Relaxed structures from a DFT study of Cu on Ga's site in GaN (P63mc)

They can include metastable forms and reference structures, such as a clean host or a free molecule. Learned potentials proposed many of the starting structures, and made any amorphous part.

A periodic cell (CuGa149N150, charge +1, net moment 3 μB), relaxed in r2SCAN:
300
Lattice="15.919 0 0 -7.9595 13.7863 0 0 0 15.5531" pbc="T T T"
Ga 6.369 1.842 0.002
Ga 9.548 1.842 0.002
Ga 3.19 1.852 0.01
Ga 12.726 1.852 0.01
Ga -1.609 4.596 0.01
Ga 1.606 4.596 0.01
Ga 4.782 4.6 0.002
Ga 7.958 4.597 0.001
Ga 11.135 4.6 0.002
Ga -3.19 7.353 0.002
Ga -0.001 7.355 0.003
Ga 3.187 7.353 0.002
Ga 6.368 7.352 0.001
Ga 9.549 7.352 0.001
Ga -4.779 10.106 0.002
Ga -1.592 10.111 0.001
Ga 1.59 10.111 0.001
Ga 4.776 10.106 0.002
Ga 7.958 10.102 0.002
Ga -6.377 12.854 0.01
Ga -3.184 12.866 0.002
Ga -0.001 12.866 0.001
Ga 3.181 12.867 0.003
Ga 6.374 12.854 0.01
N -0.001 1.838 1.959
N 3.186 1.84 1.954
N 6.367 1.839 1.952
N 9.55 1.839 1.952
N 12.731 1.84 1.954
N -1.596 4.598 1.954
N 1.594 4.598 1.954
N 4.775 4.596 1.953
N 7.958 4.596 1.953
N 11.142 4.596 1.953
N -3.186 7.353 1.952
N -0.001 7.353 1.953
N 3.183 7.353 1.952
N 6.366 7.353 1.953
N 9.55 7.353 1.953
N -4.778 10.109 1.952
N -1.593 10.11 1.953
N 1.591 10.11 1.953
N 4.775 10.109 1.952
N 7.958 10.11 1.953
N -6.369 12.864 1.954
N -3.185 12.867 1.953
N -0.001 12.868 1.953
N 3.182 12.867 1.953
N 6.366 12.864 1.954
Ga 1.606 0.911 2.587
Ga 4.781 0.917 2.596
Ga 7.958 0.918 2.594
Ga 11.136 0.917 2.596
Ga 14.311 0.911 2.587
Ga -0.001 3.694 2.587
Ga 3.187 3.679 2.599
Ga 6.368 3.677 2.595
Ga 9.548 3.677 2.595
Ga 12.729 3.679 2.599
Ga -1.594 6.441 2.596
Ga 1.591 6.441 2.596
Ga 4.776 6.435 2.595
Ga 7.958 6.434 2.594
Ga 11.141 6.435 2.595
Ga -3.184 9.192 2.594
Ga -0.001 9.193 2.594
Ga 3.181 9.192 2.594
Ga 6.366 9.189 2.595
Ga 9.55 9.189 2.595
Ga -4.772 11.944 2.596
Ga -1.592 11.947 2.594
Ga 1.589 11.947 2.594
Ga 4.769 11.944 2.596
Ga 7.958 11.943 2.599
N 1.589 0.92 4.539
N 4.774 0.919 4.546
N 7.958 0.919 4.545
N 11.142 0.919 4.546
N 14.328 0.92 4.539
N -0.001 3.674 4.539
N 3.183 3.677 4.547
N 6.366 3.676 4.546
N 9.55 3.676 4.546
N 12.733 3.677 4.547
N -1.593 6.434 4.546
N 1.59 6.434 4.546
N 4.774 6.434 4.546
N 7.958 6.434 4.546
N 11.142 6.434 4.546
N -3.185 9.191 4.545
N -0.001 9.191 4.546
N 3.182 9.191 4.545
N 6.366 9.191 4.546
N 9.55 9.191 4.546
N -4.777 11.948 4.546
N -1.593 11.948 4.546
N 1.591 11.948 4.546
N 4.774 11.948 4.546
N 7.958 11.948 4.547
Ga -0.001 1.838 5.185
Ga 3.186 1.84 5.184
Ga 6.368 1.839 5.186
Ga 9.549 1.839 5.186
Ga 12.731 1.84 5.184
Ga -1.596 4.598 5.184
Ga 1.593 4.598 5.184
Ga 4.777 4.597 5.187
Ga 7.958 4.596 5.186
Ga 11.139 4.597 5.187
Ga -3.186 7.354 5.186
Ga -0.001 7.354 5.186
Ga 3.184 7.354 5.186
Ga 6.367 7.353 5.186
Ga 9.55 7.353 5.186
Ga -4.777 10.109 5.186
Ga -1.593 10.11 5.186
Ga 1.59 10.11 5.186
Ga 4.774 10.109 5.186
Ga 7.958 10.107 5.187
Ga -6.369 12.864 5.184
Ga -3.184 12.867 5.186
Ga -0.001 12.867 5.186
Ga 3.181 12.867 5.186
Ga 6.366 12.864 5.184
N -0.001 1.838 7.136
N 3.182 1.838 7.136
N 6.366 1.838 7.138
N 9.55 1.838 7.138
N 12.735 1.838 7.136
N -1.593 4.595 7.136
N 1.59 4.595 7.136
N 4.774 4.595 7.139
N 7.958 4.596 7.138
N 11.142 4.595 7.139
N -3.185 7.353 7.138
N -0.001 7.353 7.139
N 3.182 7.353 7.138
N 6.366 7.353 7.138
N 9.55 7.353 7.138
N -4.777 10.11 7.138
N -1.593 10.11 7.138
N 1.591 10.11 7.138
N 4.774 10.11 7.138
N 7.958 10.111 7.139
N -6.369 12.868 7.136
N -3.185 12.867 7.139
N -0.001 12.867 7.138
N 3.183 12.868 7.139
N 6.366 12.868 7.136
Ga 1.592 0.919 7.774
Ga 4.775 0.919 7.776
Ga 7.958 0.919 7.777
Ga 11.141 0.919 7.776
Ga 14.325 0.919 7.774
Ga -0.001 3.678 7.774
Ga 3.183 3.677 7.775
Ga 6.367 3.676 7.777
Ga 9.549 3.677 7.777
Ga 12.733 3.677 7.775
Ga -1.593 6.435 7.776
Ga 1.591 6.435 7.776
Ga 4.775 6.434 7.777
Ga 7.958 6.434 7.777
Ga 11.142 6.434 7.777
Ga -3.185 9.191 7.777
Ga -0.001 9.192 7.777
Ga 3.182 9.191 7.777
Ga 6.366 9.19 7.777
Ga 9.55 9.19 7.777
Ga -4.776 11.948 7.776
Ga -1.593 11.948 7.777
Ga 1.59 11.948 7.777
Ga 4.773 11.948 7.776
Ga 7.958 11.948 7.775
N 1.591 0.919 9.729
N 4.773 0.92 9.731
N 7.958 0.919 9.731
N 11.143 0.92 9.731
N 14.325 0.919 9.729
N -0.001 3.677 9.729
N 3.182 3.676 9.731
N 6.366 3.676 9.73
N 9.55 3.676 9.73
N 12.735 3.676 9.731
N -1.593 6.433 9.731
N 1.591 6.433 9.731
N 4.774 6.434 9.73
N 7.958 6.434 9.73
N 11.142 6.434 9.73
N -3.185 9.191 9.731
N -0.001 9.191 9.73
N 3.183 9.191 9.731
N 6.366 9.191 9.73
N 9.55 9.191 9.73
N -4.778 11.949 9.731
N -1.593 11.948 9.73
N 1.591 11.948 9.73
N 4.775 11.949 9.731
N 7.958 11.949 9.731
Ga -0.001 1.838 10.355
Ga 3.183 1.839 10.364
Ga 6.367 1.839 10.367
Ga 9.549 1.839 10.367
Ga 12.733 1.839 10.364
Ga -1.594 4.596 10.364
Ga 1.591 4.596 10.364
Ga 4.776 4.597 10.366
Ga 7.958 4.596 10.367
Ga 11.14 4.597 10.367
Ga -3.186 7.353 10.367
Ga -0.001 7.354 10.367
Ga 3.183 7.353 10.367
Ga 6.367 7.353 10.367
Ga 9.55 7.353 10.367
Ga -4.777 10.109 10.367
Ga -1.593 10.11 10.368
Ga 1.59 10.11 10.367
Ga 4.774 10.109 10.367
Ga 7.958 10.108 10.366
Ga -6.369 12.866 10.364
Ga -3.184 12.867 10.367
Ga -0.001 12.867 10.368
Ga 3.182 12.867 10.367
Ga 6.366 12.866 10.364
N -0.001 1.838 12.314
N 3.18 1.839 12.325
N 6.365 1.838 12.323
N 9.551 1.838 12.323
N 12.736 1.839 12.325
N -1.592 4.593 12.325
N 1.59 4.593 12.325
N 4.774 4.595 12.322
N 7.958 4.596 12.322
N 11.142 4.595 12.322
N -3.184 7.352 12.323
N -0.001 7.352 12.322
N 3.182 7.352 12.323
N 6.366 7.353 12.322
N 9.55 7.353 12.322
N -4.777 10.111 12.323
N -1.593 10.11 12.322
N 1.59 10.11 12.322
N 4.775 10.111 12.323
N 7.958 10.11 12.322
N -6.371 12.869 12.325
N -3.186 12.868 12.322
N -0.001 12.867 12.322
N 3.183 12.868 12.322
N 6.368 12.869 12.325
Ga 1.586 0.922 12.946
Ga 14.33 0.922 12.946
Ga -0.001 3.672 12.946
Ga 4.775 0.918 12.957
Ga 7.958 0.918 12.958
Ga 11.141 0.918 12.957
Ga 3.186 3.679 12.958
Ga 6.367 3.677 12.959
Ga 9.549 3.677 12.959
Ga 12.73 3.679 12.958
Ga -1.593 6.435 12.957
Ga 1.59 6.435 12.957
Ga 4.775 6.435 12.959
Ga 7.958 6.434 12.959
Ga 11.141 6.435 12.959
Ga -3.184 9.192 12.958
Ga -0.001 9.192 12.959
Ga 3.182 9.192 12.958
Ga 6.366 9.19 12.959
Ga 9.55 9.19 12.959
Ga -4.775 11.948 12.957
Ga -1.592 11.948 12.959
Ga 1.59 11.948 12.959
Ga 4.773 11.948 12.957
Ga 7.958 11.944 12.958
N 1.6 0.914 14.912
N 4.77 0.919 14.914
N 7.958 0.918 14.913
N 11.146 0.919 14.914
N 14.316 0.914 14.912
N -0.001 3.688 14.912
N 3.185 3.678 14.914
N 6.367 3.676 14.913
N 9.55 3.676 14.913
N 12.732 3.678 14.914
N -1.591 6.43 14.914
N 1.588 6.43 14.914
N 4.774 6.434 14.913
N 7.958 6.434 14.913
N 11.142 6.434 14.913
N -3.184 9.191 14.913
N -0.001 9.19 14.913
N 3.182 9.191 14.913
N 6.366 9.191 14.913
N 9.55 9.191 14.913
N -1.594 11.949 14.913
N 1.592 11.949 14.913
N 7.958 11.946 14.914
N -4.779 11.952 14.914
N 4.777 11.952 14.914
Cu -0.001 1.838 15.551

A periodic cell (CuGa149N150, net moment 2 μB), relaxed in r2SCAN:
300
Lattice="15.919 0 0 -7.9595 13.7863 0 0 0 15.5531" pbc="T T T"
Ga 3.177 1.828 0.002
Ga 6.369 1.838 0.001
Ga 9.555 1.841 0.001
Ga 12.748 1.856 0.004
Ga -1.608 4.618 0.003
Ga 1.58 4.593 0.004
Ga 4.767 4.591 0
Ga 7.954 4.594 0
Ga 11.136 4.6 0.001
Ga 6.363 7.349 0
Ga -3.191 7.36 0.001
Ga -0.004 7.356 -0.001
Ga 3.183 7.354 0.001
Ga 9.547 7.35 0
Ga -4.773 10.101 0.001
Ga -1.591 10.111 -0.001
Ga 1.594 10.113 0
Ga 4.78 10.112 0.001
Ga 7.959 10.103 0.001
Ga -6.355 12.843 0.001
Ga -3.183 12.862 -0.001
Ga 0.004 12.868 0
Ga 3.192 12.872 0.001
Ga 6.39 12.871 0.004
N 0.004 1.843 1.957
N 3.188 1.836 1.954
N 6.369 1.838 1.954
N 9.552 1.839 1.954
N 12.734 1.844 1.954
N -1.601 4.606 1.956
N 1.592 4.6 1.954
N 4.772 4.594 1.953
N 7.956 4.595 1.954
N 11.139 4.597 1.954
N -3.188 7.355 1.955
N -0.002 7.356 1.953
N 3.183 7.355 1.954
N 6.365 7.351 1.954
N 9.548 7.351 1.954
N -4.776 10.106 1.955
N -1.592 10.11 1.954
N 1.593 10.112 1.954
N 4.776 10.111 1.953
N 7.958 10.107 1.954
N -6.363 12.855 1.955
N -3.182 12.865 1.953
N 0.002 12.868 1.954
N 3.187 12.869 1.953
N 6.371 12.865 1.953
Ga 1.596 0.91 2.572
Ga 4.778 0.916 2.591
Ga 7.961 0.919 2.593
Ga 11.144 0.921 2.591
Ga 14.326 0.92 2.574
Ga -0.007 3.686 2.574
Ga 3.18 3.674 2.591
Ga 6.364 3.676 2.593
Ga 9.549 3.677 2.593
Ga 12.732 3.681 2.593
Ga -1.595 6.441 2.594
Ga 1.59 6.437 2.592
Ga 4.773 6.432 2.593
Ga 7.957 6.433 2.593
Ga 11.141 6.435 2.593
Ga -3.184 9.192 2.594
Ga 0.001 9.193 2.592
Ga 3.184 9.193 2.593
Ga 6.367 9.189 2.593
Ga 9.551 9.189 2.593
Ga -4.772 11.943 2.594
Ga -1.59 11.948 2.592
Ga 1.594 11.95 2.592
Ga 4.778 11.949 2.591
Ga 7.962 11.945 2.593
N 1.59 0.918 4.535
N 4.776 0.918 4.545
N 7.96 0.92 4.546
N 11.144 0.92 4.545
N 14.328 0.921 4.535
N -0.002 3.677 4.536
N 3.182 3.676 4.544
N 6.365 3.676 4.546
N 9.549 3.677 4.546
N 12.733 3.678 4.546
N -1.593 6.436 4.547
N 1.591 6.435 4.545
N 4.774 6.433 4.546
N 7.957 6.433 4.546
N 11.142 6.434 4.547
N -3.184 9.192 4.547
N 0 9.192 4.546
N 3.184 9.192 4.546
N 6.366 9.19 4.546
N 9.551 9.19 4.547
N -4.774 11.947 4.547
N -1.591 11.949 4.546
N 1.593 11.949 4.546
N 4.776 11.949 4.545
N 7.959 11.946 4.546
Ga 0 1.839 5.177
Ga 3.182 1.837 5.179
Ga 6.367 1.838 5.185
Ga 9.551 1.839 5.185
Ga 12.736 1.839 5.18
Ga -1.593 4.597 5.181
Ga 1.59 4.596 5.18
Ga 4.773 4.595 5.185
Ga 7.957 4.595 5.185
Ga 11.141 4.596 5.185
Ga -3.185 7.354 5.186
Ga 0 7.354 5.185
Ga 3.183 7.353 5.185
Ga 6.366 7.352 5.185
Ga 9.549 7.352 5.185
Ga -4.776 10.109 5.185
Ga -1.592 10.111 5.185
Ga 1.592 10.111 5.185
Ga 4.776 10.111 5.185
Ga 7.959 10.109 5.185
Ga -6.368 12.867 5.18
Ga -3.183 12.867 5.185
Ga 0.001 12.868 5.185
Ga 3.185 12.868 5.184
Ga 6.369 12.868 5.18
N 0 1.839 7.132
N 3.182 1.837 7.134
N 6.367 1.838 7.138
N 9.551 1.838 7.138
N 12.736 1.838 7.135
N -1.592 4.596 7.135
N 1.59 4.595 7.134
N 4.773 4.594 7.138
N 7.958 4.595 7.138
N 11.142 4.595 7.138
N -3.185 7.353 7.138
N 0 7.353 7.138
N 3.182 7.353 7.138
N 6.366 7.352 7.138
N 9.549 7.352 7.138
N -4.777 10.109 7.138
N -1.592 10.11 7.138
N 1.592 10.111 7.138
N 4.775 10.111 7.138
N 7.958 10.11 7.138
N -6.368 12.868 7.134
N -3.184 12.867 7.138
N 0 12.867 7.138
N 3.184 12.868 7.138
N 6.368 12.869 7.134
Ga 1.591 0.919 7.774
Ga 4.774 0.919 7.776
Ga 7.959 0.919 7.777
Ga 11.144 0.92 7.776
Ga 14.328 0.92 7.775
Ga -0.001 3.676 7.775
Ga 3.181 3.675 7.775
Ga 6.365 3.676 7.777
Ga 9.55 3.676 7.777
Ga 12.735 3.677 7.774
Ga -1.593 6.434 7.775
Ga 1.591 6.433 7.776
Ga 4.774 6.433 7.777
Ga 7.958 6.433 7.777
Ga 11.142 6.434 7.777
Ga -3.184 9.191 7.777
Ga 0 9.192 7.777
Ga 3.183 9.191 7.777
Ga 6.366 9.19 7.777
Ga 9.55 9.19 7.777
Ga -4.776 11.948 7.775
Ga -1.592 11.948 7.777
Ga 1.592 11.949 7.777
Ga 4.776 11.949 7.776
Ga 7.959 11.948 7.774
N 1.591 0.918 9.728
N 4.774 0.919 9.73
N 7.959 0.919 9.731
N 11.145 0.92 9.73
N 14.329 0.92 9.729
N -0.002 3.676 9.728
N 3.18 3.674 9.731
N 6.365 3.676 9.731
N 9.55 3.676 9.73
N 12.734 3.677 9.728
N -1.593 6.434 9.729
N 1.59 6.432 9.731
N 4.773 6.432 9.731
N 7.957 6.433 9.73
N 11.142 6.434 9.729
N -3.184 9.191 9.729
N 0 9.191 9.73
N 3.184 9.191 9.731
N 6.366 9.19 9.73
N 9.55 9.19 9.729
N -4.776 11.947 9.728
N -1.592 11.949 9.73
N 1.593 11.949 9.731
N 4.777 11.949 9.73
N 7.959 11.948 9.728
Ga 0.002 1.84 10.37
Ga 3.181 1.836 10.371
Ga 6.366 1.837 10.369
Ga 9.552 1.838 10.369
Ga 12.737 1.839 10.369
Ga -1.594 4.596 10.368
Ga 1.588 4.594 10.371
Ga 4.772 4.594 10.37
Ga 7.957 4.595 10.369
Ga 11.142 4.596 10.368
Ga -3.185 7.353 10.368
Ga -0.001 7.353 10.369
Ga 3.182 7.352 10.369
Ga 6.365 7.352 10.369
Ga 9.549 7.352 10.369
Ga -4.777 10.109 10.368
Ga -1.592 10.11 10.369
Ga 1.592 10.111 10.369
Ga 4.776 10.111 10.369
Ga 7.959 10.109 10.368
Ga -6.368 12.866 10.367
Ga -3.185 12.866 10.369
Ga 0 12.867 10.369
Ga 3.185 12.868 10.369
Ga 6.369 12.869 10.369
N 0.006 1.841 12.323
N 3.18 1.835 12.325
N 6.367 1.837 12.323
N 9.553 1.838 12.323
N 12.74 1.841 12.324
N -1.597 4.599 12.319
N 1.586 4.594 12.326
N 4.77 4.593 12.323
N 7.956 4.594 12.322
N 11.14 4.596 12.321
N -3.187 7.353 12.32
N -0.002 7.354 12.322
N 3.181 7.353 12.323
N 6.364 7.351 12.322
N 9.548 7.351 12.321
N -4.777 10.107 12.32
N -1.592 10.11 12.322
N 1.593 10.112 12.323
N 4.776 10.112 12.323
N 7.958 10.107 12.321
N -6.367 12.86 12.318
N -3.184 12.866 12.322
N 0.002 12.867 12.322
N 3.187 12.869 12.323
N 6.372 12.871 12.324
Ga 1.591 0.908 12.973
Ga 4.774 0.917 12.963
Ga 7.96 0.919 12.961
Ga 11.148 0.922 12.962
Ga 14.339 0.926 12.961
Ga -0.01 3.679 12.973
Ga 3.178 3.673 12.964
Ga 6.364 3.675 12.961
Ga 9.549 3.677 12.961
Ga 12.733 3.681 12.962
Ga -1.595 6.437 12.963
Ga 1.589 6.433 12.963
Ga 4.772 6.431 12.961
Ga 7.956 6.432 12.961
Ga 11.141 6.435 12.961
Ga -3.185 9.191 12.96
Ga 0 9.192 12.961
Ga 3.184 9.192 12.961
Ga 6.366 9.189 12.961
Ga 9.551 9.189 12.96
Ga -4.775 11.944 12.962
Ga -1.591 11.948 12.961
Ga 1.594 11.95 12.961
Ga 7.962 11.944 12.961
Ga 4.78 11.951 12.962
N 1.627 0.858 14.916
N 4.781 0.916 14.915
N 7.964 0.92 14.914
N 11.152 0.925 14.916
N 14.319 0.916 14.915
N -0.037 3.734 14.919
N 3.172 3.67 14.917
N 6.362 3.675 14.915
N 9.547 3.678 14.914
N 12.727 3.687 14.914
N 1.591 6.438 14.916
N 4.771 6.43 14.915
N 7.955 6.432 14.914
N 11.138 6.436 14.914
N -1.604 6.455 14.914
N -3.182 9.192 14.913
N 0.003 9.195 14.914
N 3.186 9.194 14.914
N 6.366 9.187 14.914
N 9.551 9.186 14.914
N -4.762 11.927 14.913
N -1.586 11.949 14.914
N 7.965 11.937 14.914
N 1.599 11.952 14.915
N 4.785 11.954 14.916
Cu 0.05 1.865 15.518

A periodic cell (CuGa149N150, charge -1, net moment 1 μB), relaxed in r2SCAN:
300
Lattice="15.919 0 0 -7.9595 13.7863 0 0 0 15.5531" pbc="T T T"
Cu 0 1.838 0.02
Ga 6.37 1.839 0.001
Ga 9.548 1.839 0.001
Ga 4.771 4.593 -0.001
Ga 7.959 4.596 0
Ga 11.146 4.593 -0.001
Ga -3.186 7.355 0.001
Ga 3.185 7.355 0.001
Ga 6.367 7.352 0
Ga 9.55 7.352 0
Ga -4.775 10.107 0.001
Ga -1.593 10.11 -0.001
Ga 1.592 10.11 -0.001
Ga 4.774 10.107 0.001
Ga 7.959 10.114 -0.001
Ga -0.001 12.868 -0.001
N 0 1.838 1.983
N 3.191 1.84 1.954
N 6.37 1.839 1.956
N 9.548 1.839 1.956
N 12.727 1.84 1.954
N -1.597 4.601 1.954
N 1.596 4.601 1.954
N 4.777 4.597 1.955
N 7.959 4.596 1.955
N 11.141 4.597 1.954
N -3.187 7.355 1.956
N -0.001 7.354 1.953
N 3.185 7.355 1.956
N 6.368 7.352 1.955
N 9.55 7.352 1.955
N -4.776 10.107 1.956
N -1.593 10.11 1.954
N 1.591 10.11 1.954
N 4.775 10.107 1.956
N 7.959 10.108 1.954
N -6.366 12.86 1.954
N -3.183 12.867 1.953
N -0.001 12.868 1.954
N 3.182 12.867 1.953
N 6.364 12.86 1.954
Ga 1.587 0.922 2.569
Ga 4.773 0.92 2.588
Ga 7.959 0.92 2.593
Ga 11.145 0.92 2.588
Ga 14.331 0.922 2.568
Ga -0.001 3.671 2.569
Ga 3.18 3.674 2.586
Ga 6.366 3.677 2.591
Ga 9.552 3.677 2.591
Ga 12.738 3.674 2.586
Ga -1.593 6.431 2.588
Ga 1.591 6.432 2.588
Ga 4.775 6.433 2.591
Ga 7.959 6.434 2.592
Ga 11.143 6.433 2.591
Ga -3.185 9.191 2.593
Ga -0.001 9.19 2.59
Ga 3.184 9.191 2.593
Ga 6.368 9.192 2.591
Ga 9.55 9.192 2.591
Ga -4.778 11.949 2.588
Ga -1.594 11.949 2.59
Ga 1.593 11.949 2.59
Ga 4.777 11.949 2.588
Ga 7.959 11.952 2.586
N 1.594 0.917 4.54
N 4.777 0.918 4.545
N 7.959 0.919 4.547
N 11.141 0.918 4.545
N 14.324 0.917 4.54
N -0.001 3.68 4.54
N 3.184 3.677 4.544
N 6.367 3.677 4.547
N 9.55 3.677 4.547
N 12.734 3.677 4.544
N -1.593 6.436 4.545
N 1.592 6.436 4.545
N 4.776 6.434 4.547
N 7.959 6.434 4.547
N 11.142 6.434 4.547
N -3.184 9.191 4.547
N -0.001 9.192 4.546
N 3.183 9.191 4.547
N 6.367 9.19 4.547
N 9.551 9.19 4.547
N -4.775 11.947 4.545
N -1.592 11.948 4.546
N 1.591 11.948 4.545
N 4.774 11.947 4.545
N 7.959 11.947 4.544
Ga -0.001 1.838 5.169
Ga 3.181 1.837 5.178
Ga 6.366 1.838 5.184
Ga 9.552 1.838 5.183
Ga 12.737 1.837 5.178
Ga -1.59 4.594 5.178
Ga 1.589 4.594 5.178
Ga 4.773 4.595 5.183
Ga 7.959 4.595 5.184
Ga 11.144 4.595 5.183
Ga -3.184 7.352 5.184
Ga -0.001 7.352 5.182
Ga 3.182 7.352 5.184
Ga 6.367 7.353 5.184
Ga 9.551 7.353 5.184
Ga -4.776 10.111 5.184
Ga -1.592 10.11 5.184
Ga 1.591 10.11 5.184
Ga 4.775 10.111 5.184
Ga 7.959 10.112 5.183
Ga -6.368 12.87 5.178
Ga -3.185 12.868 5.182
Ga -0.001 12.867 5.184
Ga 3.184 12.868 5.182
Ga 6.367 12.87 5.178
N -0.001 1.838 7.128
N 3.183 1.838 7.134
N 6.367 1.838 7.138
N 9.551 1.838 7.138
N 12.735 1.838 7.134
N -1.592 4.596 7.134
N 1.591 4.596 7.134
N 4.775 4.596 7.137
N 7.959 4.596 7.138
N 11.142 4.596 7.137
N -3.185 7.353 7.138
N -0.001 7.353 7.137
N 3.183 7.353 7.138
N 6.367 7.353 7.138
N 9.551 7.353 7.138
N -4.776 10.11 7.138
N -1.592 10.11 7.138
N 1.591 10.11 7.138
N 4.775 10.11 7.138
N 7.959 10.11 7.137
N -6.368 12.867 7.134
N -3.184 12.867 7.137
N -0.001 12.867 7.138
N 3.183 12.867 7.137
N 6.367 12.867 7.134
Ga 1.589 0.921 7.774
Ga 4.773 0.92 7.776
Ga 7.959 0.919 7.777
Ga 11.145 0.92 7.776
Ga 14.329 0.921 7.774
Ga -0.001 3.674 7.774
Ga 3.182 3.676 7.774
Ga 6.366 3.676 7.777
Ga 9.552 3.676 7.777
Ga 12.736 3.676 7.774
Ga -1.592 6.432 7.776
Ga 1.591 6.432 7.776
Ga 4.775 6.433 7.777
Ga 7.959 6.434 7.778
Ga 11.143 6.433 7.777
Ga -3.185 9.191 7.777
Ga -0.001 9.19 7.778
Ga 3.183 9.191 7.777
Ga 6.367 9.192 7.777
Ga 9.551 9.192 7.777
Ga -4.778 11.95 7.776
Ga -1.593 11.949 7.778
Ga 1.592 11.949 7.778
Ga 4.776 11.95 7.776
Ga 7.959 11.95 7.774
N 1.59 0.92 9.726
N 4.775 0.919 9.728
N 7.959 0.919 9.73
N 11.143 0.919 9.728
N 14.328 0.92 9.726
N -0.001 3.675 9.726
N 3.183 3.676 9.726
N 6.367 3.677 9.729
N 9.551 3.677 9.729
N 12.735 3.676 9.726
N -1.592 6.433 9.728
N 1.591 6.433 9.728
N 4.775 6.434 9.729
N 7.959 6.434 9.73
N 11.143 6.434 9.729
N -3.184 9.191 9.73
N -0.001 9.191 9.731
N 3.183 9.191 9.73
N 6.367 9.191 9.729
N 9.551 9.191 9.729
N -4.776 11.949 9.728
N -1.593 11.948 9.731
N 1.592 11.948 9.731
N 4.775 11.949 9.728
N 7.959 11.948 9.726
Ga -0.001 1.838 10.383
Ga 3.18 1.838 10.372
Ga 6.365 1.838 10.37
Ga 9.552 1.838 10.37
Ga 12.738 1.838 10.372
Ga -1.591 4.593 10.372
Ga 1.589 4.593 10.372
Ga 4.773 4.594 10.37
Ga 7.959 4.595 10.37
Ga 11.145 4.594 10.37
Ga -3.183 7.352 10.37
Ga -0.001 7.35 10.372
Ga 3.182 7.352 10.37
Ga 6.366 7.353 10.37
Ga 9.551 7.353 10.37
Ga -4.777 10.112 10.37
Ga -1.593 10.11 10.371
Ga 1.591 10.11 10.371
Ga 4.775 10.112 10.37
Ga 7.959 10.113 10.37
Ga -6.37 12.87 10.372
Ga -3.186 12.868 10.372
Ga -0.001 12.868 10.371
Ga 3.185 12.868 10.372
Ga 6.368 12.87 10.372
N -0.001 1.838 12.328
N 3.185 1.84 12.317
N 6.368 1.839 12.321
N 9.55 1.839 12.321
N 12.733 1.84 12.317
N -1.595 4.596 12.317
N 1.594 4.596 12.317
N 4.776 4.596 12.321
N 7.959 4.596 12.322
N 11.141 4.596 12.321
N -3.185 7.353 12.321
N -0.001 7.352 12.323
N 3.184 7.353 12.321
N 6.367 7.353 12.322
N 9.551 7.353 12.322
N -4.776 10.109 12.321
N -1.593 10.11 12.323
N 1.591 10.11 12.323
N 4.775 10.109 12.321
N 7.959 10.109 12.321
N -6.369 12.865 12.317
N -3.185 12.868 12.323
N -0.001 12.867 12.323
N 3.184 12.868 12.323
N 6.368 12.865 12.317
Ga 1.591 0.919 12.993
Ga 4.771 0.922 12.968
Ga 7.959 0.92 12.963
Ga 11.147 0.922 12.967
Ga 14.327 0.919 12.992
Ga -0.001 3.676 12.993
Ga 3.18 3.674 12.964
Ga 6.366 3.676 12.963
Ga 9.552 3.676 12.963
Ga 12.738 3.674 12.964
Ga -1.593 6.429 12.968
Ga 1.592 6.429 12.968
Ga 4.774 6.433 12.963
Ga 7.959 6.434 12.962
Ga 11.144 6.433 12.963
Ga -3.186 9.19 12.963
Ga -0.001 9.189 12.964
Ga 3.184 9.19 12.963
Ga 6.367 9.192 12.963
Ga 9.551 9.192 12.963
Ga -1.594 11.949 12.964
Ga 1.593 11.949 12.964
Ga -4.781 11.95 12.968
Ga 4.78 11.95 12.968
Ga 7.959 11.952 12.964
N 1.666 0.876 14.907
N 4.795 0.921 14.916
N 7.959 0.92 14.915
N 11.122 0.921 14.916
N 14.251 0.876 14.906
N 3.188 3.679 14.914
N 6.369 3.679 14.915
N 9.548 3.679 14.915
N 12.729 3.679 14.914
N -0.001 3.763 14.907
N 4.778 6.435 14.915
N 7.959 6.434 14.915
N 11.14 6.435 14.915
N -1.604 6.451 14.916
N 1.603 6.451 14.916
N -3.185 9.191 14.915
N -0.001 9.193 14.916
N 3.184 9.191 14.915
N 6.368 9.188 14.915
N 9.55 9.188 14.915
N -4.768 11.93 14.916
N -1.591 11.947 14.916
N 1.59 11.947 14.916
N 4.766 11.93 14.916
N 7.959 11.942 14.914
Ga 3.174 1.831 15.546
Ga 12.744 1.831 15.546
Ga -1.582 4.591 15.546
Ga 1.58 4.591 15.546
Ga -0.001 7.348 15.548
Ga -6.367 12.879 15.546
Ga -3.189 12.87 15.548
Ga 3.188 12.87 15.548
Ga 6.365 12.879 15.546
